Relaxed crystal structures

YMnO3 (P63/mmc), relaxed in r2SCAN:
{"group": "P6_3/mmc", "cell": {"a": 3.57, "c": 11.251}, "sites": [["Y", "2a", 0, 0, 0], ["Mn", "2c", "1/3", "2/3", 0.25], ["O", "2b", 0, 0, 0.25], ["O", "4f", "1/3", "2/3", 0.085]]}

Sr2Mn2O5 (Pbam), relaxed in r2SCAN:
{"group": "Pbam", "cell": {"a": 5.493, "b": 10.757, "c": 3.796}, "sites": [["Sr", "4g", 0.2867, 0.3644, 0], ["Mn", "4h", 0.2623, 0.1208, 0.5], ["O", "4g", 0.2884, 0.1049, 0], ["O", "4h", 0.0285, 0.2702, 0.5], ["O", "2b", 0, 0, 0.5]]}

AgMnO2 (C2/m), relaxed in r2SCAN:
{"group": "C2/m", "cell": {"a": 5.569, "b": 2.884, "c": 6.345, "beta": 101.58}, "sites": [["Mn", "2a", 0, 0, 0], ["Ag", "2d", 0, 0.5, 0.5], ["O", "4i", 0.4008, 0, 0.1644]]}

AgMn4O8 (I4/m), relaxed in r2SCAN:
{"group": "I4/m", "cell": {"a": 9.685, "c": 2.843}, "sites": [["Ag", "2a", 0, 0, 0], ["Mn", "8h", 0.351, 0.1674, 0], ["O", "8h", 0.1524, 0.1979, 0], ["O", "8h", 0.543, 0.1625, 0]]}

Mn3Ga2O8 (C2/m), relaxed in r2SCAN:
{"group": "C2/m", "cell": {"a": 13.121, "b": 2.943, "c": 9.634, "beta": 127.79}, "sites": [["Mn", "2a", 0, 0, 0], ["Mn", "4i", 0.766, 0, 0.3609], ["Ga", "4i", 0.4659, 0, 0.2817], ["O", "4i", 0.1661, 0, 0.2153], ["O", "4i", 0.8912, 0, 0.2906], ["O", "4i", 0.6431, 0, 0.4712], ["O", "4i", 0.4545, 0, 0.0794]]}

MnGa3O6 (C2/m), relaxed in r2SCAN:
{"group": "C2/m", "cell": {"a": 16.053, "b": 2.987, "c": 11.007, "beta": 99.9}, "sites": [["Mn", "4i", 0.3376, 0, 0.0479], ["Ga", "4i", 0.1935, 0, 0.2383], ["Ga", "4i", 0.8821, 0, 0.331], ["Ga", "4i", 0.5749, 0, 0.4039], ["O", "4i", 0.8761, 0, 0.1452], ["O", "4i", 0.1982, 0, 0.0678], ["O", "4i", 0.6318, 0, 0.2637], ["O", "4i", 0.3017, 0, 0.3124], ["O", "4i", 0.4619, 0, 0.3515], ["O", "4i", 0.1167, 0, 0.485]]}

Mn3Fe2O8 (C2/m), relaxed in r2SCAN:
{"group": "C2/m", "cell": {"a": 13.161, "b": 2.917, "c": 9.71, "beta": 127.73}, "sites": [["Mn", "2a", 0, 0, 0], ["Mn", "4i", 0.7628, 0, 0.3627], ["Fe", "4i", 0.4642, 0, 0.2812], ["O", "4i", 0.1655, 0, 0.2155], ["O", "4i", 0.891, 0, 0.2975], ["O", "4i", 0.645, 0, 0.4699], ["O", "4i", 0.4536, 0, 0.0781]]}

Fe2O3 (C2/m), relaxed in r2SCAN:
{"group": "C2/m", "cell": {"a": 12.55, "b": 3.039, "c": 5.886, "beta": 104.12}, "sites": [["Fe", "4i", 0.0912, 0, 0.7927], ["Fe", "4i", 0.3426, 0, 0.6843], ["O", "4i", 0.1614, 0, 0.1043], ["O", "4i", 0.5004, 0, 0.2586], ["O", "4i", 0.8264, 0, 0.4317]]}

Mn2O3 (I4/m), relaxed in r2SCAN:
{"group": "I4/m", "cell": {"a": 12.789, "c": 2.983}, "sites": [["Mn", "8h", 0.1676, 0.4649, 0], ["Mn", "8h", 0.1588, 0.2023, 0], ["O", "8h", 0.09, 0.5906, 0], ["O", "8h", 0.2517, 0.3419, 0], ["O", "8h", 0.0169, 0.2486, 0]]}

MnFeO3 (I4/m), relaxed in r2SCAN:
{"group": "I4/m", "cell": {"a": 12.658, "c": 3.059}, "sites": [["Mn", "8h", 0.1714, 0.4717, 0], ["Fe", "8h", 0.166, 0.2105, 0], ["O", "8h", 0.0891, 0.5959, 0], ["O", "8h", 0.2609, 0.3433, 0], ["O", "8h", 0.0258, 0.2439, 0]]}

MnFeO3 (Cm), relaxed in r2SCAN:
{"group": "Cm", "cell": {"a": 13.395, "b": 2.926, "c": 10.006, "beta": 94.43}, "sites": [["Mn", "2a", 0.9312, 0, 0.1045], ["Mn", "2a", 0.5789, 0, 0.8982], ["Mn", "2a", 0.5606, 0, 0.383], ["Fe", "2a", 0.2037, 0, 0.1646], ["Fe", "2a", 0.3051, 0, 0.8377], ["Fe", "2a", 0.9439, 0, 0.634], ["O", "2a", 0.4699, 0, 0.2152], ["O", "2a", 0.0405, 0, 0.7788], ["O", "2a", 0.0974, 0, 0.0251], ["O", "2a", 0.4132, 0, 0.9707], ["O", "2a", 0.7873, 0, 0.1463], ["O", "2a", 0.7209, 0, 0.8499], ["O", "2a", 0.1417, 0, 0.3272], ["O", "2a", 1.002, 0, 0.4745], ["O", "2a", 0.3626, 0, 0.6717]]}

MnGeO3 (C2/c), relaxed in r2SCAN:
{"group": "C2/c", "cell": {"a": 9.936, "b": 9.25, "c": 5.255, "beta": 101.65}, "sites": [["Mn", "4e", 0, 0.9042, 0.25], ["Mn", "4e", 0, 0.2738, 0.25], ["Ge", "8f", 0.2987, 0.0917, 0.218], ["O", "8f", 0.1195, 0.0911, 0.1414], ["O", "8f", 0.381, 0.2389, 0.3783], ["O", "8f", 0.3572, 0.0635, 0.9186]]}
